Relaxed structures: F-43m CdTe(100) on R-3m CuAlO2(11-20)

4 cells of CdTe(100) on 3 of CuAlO2(11-20), with [010] along [2-201]; the film is strained by +2.4% and −4.6% in the plane and +1.7% along its normal. The learned potential PET-MAD placed the film on the substrate, for up to three pairs of terminations. DFT then relaxed up to 6 Å on each side of the interface, with the rest of the substrate held and the rest of the film rigid, and the same atoms of each slab alone.

The interface (39 Al, 28 Cd, 39 Cu, 78 O and 28 Te atoms), relaxed in r2SCAN+rVV10:
212
Lattice="-3.2728 5.6484 0 -11.4547 -5.6484 0 0 0 53.76" pbc="T T F"
O -11.637 -3.794 7.176
O -9.634 -1.868 7.171
O -4.725 -1.868 7.171
Cu -9.817 -0.007 7.233
Cu -4.908 -0.007 7.233
O -10.001 1.854 7.176
O -5.091 1.854 7.176
O -3.089 3.781 7.171
Cu -3.272 5.642 7.233
Al -8.181 -2.829 7.422
Al -6.545 2.819 7.422
Al -1.636 2.819 7.422
Al -10.638 -2.827 8.505
Al -9.001 2.822 8.505
Al -4.092 2.822 8.505
O -9.053 -3.814 8.659
O -12.221 -1.838 8.656
O -7.312 -1.838 8.656
Cu -12.275 -0.002 8.7
Cu -7.366 -0.002 8.7
Cu -2.457 -0.003 8.7
O -7.417 1.834 8.659
O -2.507 1.834 8.659
O -5.675 3.81 8.656
O -11.469 -3.784 10.036
O -9.805 -1.866 10.035
O -4.896 -1.866 10.035
Cu -9.817 -0.001 10.045
Cu -4.908 -0.001 10.045
O -9.833 1.864 10.036
O -4.924 1.864 10.036
O -3.26 3.783 10.035
Cu -3.271 5.648 10.045
Al -8.183 -2.825 10.102
Al -6.547 2.824 10.102
Al -1.638 2.824 10.102
Al -10.638 -2.824 11.45
Al -5.729 -2.823 11.45
Al -4.092 2.825 11.45
O -9.004 -3.792 11.484
O -12.27 -1.857 11.484
O -7.361 -1.857 11.484
Cu -12.272 -0.001 11.483
Cu -7.363 0 11.483
Cu -2.454 0 11.483
O -7.367 1.856 11.484
O -2.458 1.856 11.484
O -5.725 3.791 11.484
O -11.455 -3.786 12.893
Al -8.182 -2.824 12.893
O -9.818 -1.862 12.893
O -4.909 -1.862 12.893
Cu -9.818 0 12.893
Cu -4.909 0 12.893
Cu 0 0 12.893
O -9.818 1.862 12.893
O -4.909 1.862 12.893
Al -6.546 2.824 12.893
Al -1.636 2.824 12.893
O -3.273 3.786 12.893
O -9 -3.786 14.31
Al -10.637 -2.824 14.31
Al -5.727 -2.824 14.31
O -12.273 -1.862 14.31
O -7.364 -1.862 14.31
Cu -12.273 0 14.31
Cu -7.364 0 14.31
Cu -2.455 0 14.31
O -7.364 1.862 14.31
O -2.455 1.862 14.31
Al -4.091 2.824 14.31
O -5.727 3.786 14.31
O -11.455 -3.786 15.727
Al -8.182 -2.824 15.727
O -9.818 -1.862 15.727
O -4.909 -1.862 15.727
Cu -9.818 0 15.727
Cu -4.909 0 15.727
Cu 0 0 15.727
O -9.818 1.862 15.727
O -4.909 1.862 15.727
Al -6.546 2.824 15.727
Al -1.636 2.824 15.727
O -3.273 3.786 15.727
O -9 -3.786 17.144
Al -10.637 -2.824 17.144
Al -5.727 -2.824 17.144
O -12.273 -1.862 17.144
O -7.364 -1.862 17.144
Cu -12.273 0 17.144
Cu -7.364 0 17.144
Cu -2.455 0 17.144
O -7.364 1.862 17.144
O -2.455 1.862 17.144
Al -4.091 2.824 17.144
O -5.727 3.786 17.144
O -11.455 -3.786 18.561
Al -8.182 -2.824 18.561
O -9.818 -1.862 18.561
O -4.909 -1.862 18.561
Cu -9.818 0 18.561
Cu -4.909 0 18.561
Cu 0 0 18.561
O -9.818 1.862 18.561
O -4.909 1.862 18.561
Al -6.546 2.824 18.561
Al -1.636 2.824 18.561
O -3.273 3.786 18.561
O -8.995 -3.792 19.969
Al -10.636 -2.825 19.992
O -12.275 -1.856 19.972
O -7.359 -1.856 19.978
Cu -12.27 0 19.964
Cu -7.366 0.001 19.978
Cu -2.454 0 19.973
O -7.363 1.859 19.98
O -2.457 1.855 19.979
Al -8.999 2.823 19.989
Al -4.09 2.825 19.996
O -5.73 3.793 19.983
O -11.467 -3.788 21.388
Al -13.09 -2.822 21.38
Al -8.184 -2.823 21.378
O -9.811 -1.868 21.396
O -4.897 -1.86 21.413
Cu -14.723 0.001 21.38
Cu -9.813 -0.005 21.403
Cu -4.917 0.005 21.403
O -9.818 1.862 21.398
O -4.915 1.868 21.408
Al -6.541 2.816 21.385
O -3.269 3.787 21.396
Cu -12.254 -0.007 22.725
O -9.025 -3.826 22.775
O -7.342 -1.867 22.828
O -12.235 -1.835 22.798
Cu -7.393 -0.019 22.772
Cu -2.459 0.01 22.811
O -7.387 1.834 22.821
O -2.486 1.857 22.825
O -5.711 3.806 22.836
Al -10.638 -2.832 22.9
Al -8.998 2.824 22.861
Al -4.084 2.836 22.916
Al -8.243 -2.887 24.126
Al -13.08 -2.763 24.131
Al -6.515 2.788 24.14
O -11.594 -3.814 24.154
O -9.703 -1.877 24.206
O -4.809 -1.894 24.25
Cu -9.812 -0.038 24.166
Cu -4.895 -0.022 24.205
Cu -0.033 0.017 24.164
O -9.901 1.846 24.193
O -5.009 1.812 24.197
O -3.155 3.849 24.172
Cd -2.443 0.208 25.613
Cd -6.028 -2.873 26.155
Te -7.33 -0.296 26.4
Te -11.899 0.973 26.422
Te -1.647 2.572 26.828
Te -6.341 3.494 26.89
Cd -9.651 0.191 28.04
Cd -10.658 -3.876 28.129
Cd -3.892 3.217 28.334
Cd -5.379 -0.924 28.38
Te -9.099 2.381 29.917
Te -10.279 -1.754 29.95
Te -4.546 1.096 30.04
Te -3.311 5.394 29.965
Cd -8.042 -2.475 31.531
Cd -12.542 -1.063 31.531
Cd -2.315 0.349 31.531
Cd -6.815 1.761 31.531
Te -7.429 -0.357 33.276
Te -11.929 1.055 33.276
Te -1.701 2.467 33.276
Te -6.202 3.879 33.276
Cd -10.906 -3.887 34.848
Cd -5.179 -1.063 34.848
Cd -9.679 0.349 34.848
Cd -3.951 3.174 34.848
Te -10.293 -1.769 36.593
Te -4.565 1.055 36.593
Te -9.065 2.467 36.593
Te -3.338 5.291 36.593
Cd -8.042 -2.475 38.165
Cd -12.542 -1.063 38.165
Cd -2.315 0.349 38.165
Cd -6.815 1.761 38.165
Te -7.429 -0.357 39.91
Te -11.929 1.055 39.91
Te -1.701 2.467 39.91
Te -6.202 3.879 39.91
Cd -10.906 -3.887 41.482
Cd -5.179 -1.063 41.482
Cd -9.679 0.349 41.482
Cd -3.951 3.174 41.482
Te -10.299 -1.777 43.22
Te -4.571 1.047 43.22
Te -9.06 2.475 43.222
Te -3.332 5.3 43.222
Cd -8.042 -2.475 44.798
Cd -12.539 -1.062 44.812
Cd -2.314 0.349 44.798
Cd -6.812 1.762 44.812
Cd -10.911 -3.883 46.606
Cd -5.184 -1.059 46.606
Te -7.705 -0.279 46.587
Te -11.664 0.981 46.59
Te -1.977 2.545 46.587
Te -5.937 3.805 46.59

The strained slab of F-43m CdTe(100) alone (28 Cd and 28 Te atoms), relaxed in r2SCAN+rVV10:
56
Lattice="-3.2728 5.6484 0 -11.4547 -5.6484 0 0 0 33.6" pbc="T T F"
Te -13.019 -2.773 6.83
Cd -8.022 -2.447 6.758
Te -7.29 0.051 6.83
Cd -2.297 0.377 6.764
Te -12.036 0.703 6.823
Te -6.308 3.526 6.82
Cd -9.666 0.369 8.439
Cd -3.939 3.193 8.439
Cd -10.889 -3.869 8.453
Cd -5.161 -1.047 8.452
Te -10.267 -1.748 10.202
Te -4.54 1.075 10.201
Te -9.077 2.489 10.203
Te -3.35 5.314 10.203
Cd -8.036 -2.454 11.766
Cd -12.536 -1.042 11.766
Cd -2.309 0.37 11.766
Cd -6.809 1.782 11.766
Te -7.423 -0.336 13.511
Te -11.923 1.076 13.511
Te -1.695 2.488 13.511
Te -6.195 3.9 13.511
Cd -10.9 -3.866 15.083
Cd -5.173 -1.042 15.083
Cd -9.673 0.37 15.083
Cd -3.945 3.194 15.083
Te -10.286 -1.749 16.828
Te -4.559 1.075 16.828
Te -9.059 2.488 16.828
Te -3.332 5.312 16.828
Cd -8.036 -2.454 18.401
Cd -12.536 -1.042 18.401
Cd -2.309 0.37 18.401
Cd -6.809 1.782 18.401
Te -7.423 -0.336 20.145
Te -11.923 1.076 20.145
Te -1.695 2.488 20.145
Te -6.195 3.9 20.145
Cd -10.9 -3.866 21.718
Cd -5.173 -1.042 21.718
Cd -9.673 0.37 21.718
Cd -3.945 3.194 21.718
Te -10.293 -1.756 23.456
Te -4.565 1.068 23.456
Te -9.054 2.496 23.457
Te -3.326 5.32 23.457
Cd -8.036 -2.454 25.034
Cd -12.533 -1.042 25.047
Cd -2.308 0.37 25.034
Cd -6.806 1.782 25.047
Cd -10.905 -3.863 26.842
Cd -5.178 -1.038 26.842
Te -7.699 -0.259 26.822
Te -11.658 1.002 26.825
Te -1.971 2.565 26.822
Te -5.931 3.826 26.825

The interface (39 Al, 28 Cd, 39 Cu, 78 O and 28 Te atoms), relaxed in r2SCAN+rVV10:
212
Lattice="-3.2728 5.6484 0 -11.4547 -5.6484 0 0 0 56" pbc="T T F"
O -11.637 -3.794 7.007
O -9.634 -1.868 7.002
O -4.725 -1.868 7.002
O -10.001 1.854 7.007
O -5.091 1.854 7.007
O -3.089 3.781 7.002
Cu -9.817 -0.007 7.065
Cu -4.908 -0.007 7.065
Cu -3.272 5.642 7.065
Al -8.181 -2.829 7.254
Al -6.545 2.819 7.254
Al -1.636 2.819 7.254
Al -10.638 -2.827 8.336
Al -9.001 2.822 8.336
Al -4.092 2.822 8.336
O -9.053 -3.814 8.49
O -12.221 -1.838 8.488
O -7.312 -1.838 8.488
Cu -12.275 -0.002 8.531
Cu -7.366 -0.002 8.531
Cu -2.457 -0.003 8.531
O -7.417 1.834 8.49
O -2.507 1.834 8.49
O -5.675 3.81 8.488
O -11.469 -3.784 9.867
Al -8.183 -2.825 9.933
O -9.805 -1.866 9.866
O -4.896 -1.866 9.866
Cu -9.817 -0.001 9.876
Cu -4.908 -0.001 9.876
O -9.833 1.864 9.867
O -4.924 1.864 9.867
Al -6.547 2.824 9.933
Al -1.638 2.824 9.933
O -3.26 3.783 9.866
Cu -3.271 5.648 9.876
O -9.004 -3.792 11.315
Al -10.638 -2.824 11.281
Al -5.729 -2.823 11.281
O -12.27 -1.857 11.315
O -7.361 -1.857 11.315
Cu -12.272 -0.001 11.314
Cu -7.363 0 11.314
Cu -2.454 0 11.314
O -7.367 1.856 11.315
O -2.458 1.856 11.315
Al -4.092 2.825 11.281
O -5.725 3.791 11.315
O -11.455 -3.786 12.724
Al -8.182 -2.824 12.724
O -9.818 -1.862 12.724
O -4.909 -1.862 12.724
Cu -9.818 0 12.724
Cu -4.909 0 12.724
Cu 0 0 12.724
O -9.818 1.862 12.724
O -4.909 1.862 12.724
Al -6.546 2.824 12.724
Al -1.636 2.824 12.724
O -3.273 3.786 12.724
O -9 -3.786 14.141
Al -10.637 -2.824 14.141
Al -5.727 -2.824 14.141
O -12.273 -1.862 14.141
O -7.364 -1.862 14.141
Cu -12.273 0 14.141
Cu -7.364 0 14.141
Cu -2.455 0 14.141
O -7.364 1.862 14.141
O -2.455 1.862 14.141
Al -4.091 2.824 14.141
O -5.727 3.786 14.141
O -11.455 -3.786 15.558
Al -8.182 -2.824 15.558
O -9.818 -1.862 15.558
O -4.909 -1.862 15.558
Cu -9.818 0 15.558
Cu -4.909 0 15.558
Cu 0 0 15.558
O -9.818 1.862 15.558
O -4.909 1.862 15.558
Al -6.546 2.824 15.558
Al -1.636 2.824 15.558
O -3.273 3.786 15.558
O -9 -3.786 16.976
Al -10.637 -2.824 16.976
Al -5.727 -2.824 16.976
O -12.273 -1.862 16.976
O -7.364 -1.862 16.976
Cu -12.273 0 16.976
Cu -7.364 0 16.976
Cu -2.455 0 16.976
O -7.364 1.862 16.976
O -2.455 1.862 16.976
Al -4.091 2.824 16.976
O -5.727 3.786 16.976
O -11.455 -3.786 18.393
Al -8.182 -2.824 18.393
O -9.818 -1.862 18.393
O -4.909 -1.862 18.393
Cu -9.818 0 18.393
Cu -4.909 0 18.393
Cu 0 0 18.393
O -9.818 1.862 18.393
O -4.909 1.862 18.393
Al -6.546 2.824 18.393
Al -1.636 2.824 18.393
O -3.273 3.786 18.393
O -9.005 -3.794 19.814
Al -10.636 -2.824 19.834
Al -5.731 -2.825 19.83
O -12.267 -1.854 19.813
O -7.367 -1.868 19.805
Cu -12.273 0 19.81
Cu -7.363 -0.007 19.794
Cu -2.454 0.008 19.794
O -7.367 1.854 19.796
O -2.452 1.868 19.805
Al -4.087 2.826 19.83
O -5.724 3.795 19.795
Cu -11.455 -5.638 21.234
Al -13.088 -2.803 21.213
Al -8.185 -2.845 21.213
O -4.901 -1.865 21.239
Cu -9.818 -0.009 21.233
Cu -4.909 0.001 21.234
O -9.824 1.846 21.245
O -4.917 1.867 21.239
Al -6.545 2.825 21.175
O -3.267 3.804 21.245
O -11.46 -3.781 21.253
O -9.813 -1.866 21.252
Cu -7.326 0.003 22.508
Cu -2.491 -0.001 22.508
O -7.314 -1.837 22.568
O -7.407 1.835 22.597
O -2.503 1.839 22.569
O -5.684 3.816 22.597
O -9.023 -3.777 22.691
O -12.249 -1.87 22.69
Cu -12.273 0.001 22.657
Al -10.636 -2.823 22.766
Al -9.007 2.805 22.759
Al -4.083 2.846 22.759
Al -6.545 2.825 23.84
Al -8.149 -2.662 23.944
Al -1.669 2.666 23.944
O -11.533 -3.823 24.095
O -4.734 -1.896 24.088
O -9.739 -1.821 24.093
Cu -14.618 -0.036 24.082
Cu -9.927 0.039 24.082
Cu -4.909 0.001 24.063
O -10.015 1.885 24.111
O -5.083 1.899 24.09
O -3.075 3.767 24.112
Te -7.21 -0.497 25.656
Te -2.607 0.5 25.658
Cd -11.584 -4.79 26.743
Cd -9.691 -0.832 26.742
Cd -5.862 -1.93 27.492
Cd -3.954 1.954 27.478
Te -10.635 -2.813 28.524
Te -9.578 1.316 28.736
Te -3.506 4.352 28.732
Te -4.905 0.015 29.244
Cd -8.477 -3.491 30.344
Cd -12.792 -2.138 30.344
Cd -2.446 -0.766 30.402
Cd -7.365 0.785 30.403
Te -7.771 -1.402 32.108
Te -12.271 0.01 32.108
Te -2.043 1.422 32.108
Te -6.543 2.834 32.108
Cd -11.248 -4.932 33.68
Cd -5.521 -2.108 33.68
Cd -10.021 -0.696 33.68
Cd -4.293 2.128 33.68
Te -10.634 -2.814 35.425
Te -4.907 0.01 35.425
Te -9.407 1.422 35.425
Te -3.68 4.246 35.425
Cd -8.384 -3.52 36.998
Cd -12.884 -2.108 36.998
Cd -2.657 -0.696 36.998
Cd -7.157 0.716 36.998
Te -7.771 -1.402 38.742
Te -12.271 0.01 38.742
Te -2.043 1.422 38.742
Te -6.543 2.834 38.742
Cd -11.248 -4.932 40.315
Cd -5.521 -2.108 40.315
Cd -10.021 -0.696 40.315
Cd -4.293 2.128 40.315
Te -10.634 -2.814 42.06
Te -4.907 0.01 42.06
Te -9.407 1.422 42.06
Te -3.68 4.246 42.06
Cd -8.365 -3.529 43.621
Cd -12.896 -2.093 43.619
Cd -2.638 -0.704 43.621
Cd -7.169 0.731 43.619
Te -7.776 -1.398 45.365
Te -12.272 0.013 45.389
Te -2.049 1.427 45.365
Te -6.544 2.838 45.389
Cd -11.102 -4.43 46.855
Cd -5.375 -1.605 46.855
Cd -10.171 -1.194 46.859
Cd -4.444 1.63 46.859
Te -10.643 -2.812 48.953
Te -4.916 0.012 48.953

The strained slab of F-43m CdTe(100) alone (28 Cd and 28 Te atoms), relaxed in r2SCAN+rVV10:
56
Lattice="-3.2728 5.6484 0 -11.4547 -5.6484 0 0 0 38.4" pbc="T T F"
Te -7.861 -1.597 7.294
Te -2.024 1.372 7.278
Cd -11.824 -4.686 9.334
Cd -6.146 -1.863 9.323
Cd -9.409 -0.84 9.335
Cd -3.637 1.983 9.316
Te -9.383 1.456 10.943
Te -3.671 4.276 10.939
Te -10.631 -2.776 11.001
Te -4.902 0.047 10.955
Cd -8.373 -3.549 12.542
Cd -2.662 -0.72 12.537
Cd -7.15 0.739 12.548
Cd -12.899 -2.079 12.552
Te -7.777 -1.397 14.282
Te -12.277 0.015 14.282
Te -2.05 1.427 14.282
Te -6.55 2.839 14.282
Cd -11.254 -4.927 15.854
Cd -5.527 -2.103 15.854
Cd -10.027 -0.691 15.854
Cd -4.3 2.133 15.854
Te -10.641 -2.809 17.599
Te -4.913 0.015 17.599
Te -9.413 1.427 17.599
Te -3.686 4.251 17.599
Cd -8.391 -3.515 19.171
Cd -12.891 -2.103 19.171
Cd -2.663 -0.691 19.171
Cd -7.163 0.721 19.171
Te -7.777 -1.397 20.916
Te -12.277 0.015 20.916
Te -2.05 1.427 20.916
Te -6.55 2.839 20.916
Cd -11.254 -4.927 22.488
Cd -5.527 -2.103 22.488
Cd -10.027 -0.691 22.488
Cd -4.3 2.133 22.488
Te -10.641 -2.809 24.233
Te -4.913 0.015 24.233
Te -9.413 1.427 24.233
Te -3.686 4.251 24.233
Cd -8.372 -3.524 25.795
Cd -12.903 -2.088 25.793
Cd -2.644 -0.7 25.795
Cd -7.176 0.736 25.793
Te -7.782 -1.393 27.539
Te -2.055 1.431 27.539
Te -12.278 0.018 27.563
Te -6.551 2.842 27.563
Cd -11.108 -4.425 29.029
Cd -5.381 -1.601 29.029
Cd -10.178 -1.189 29.033
Cd -4.45 1.635 29.033
Te -10.65 -2.807 31.127
Te -4.922 0.017 31.127
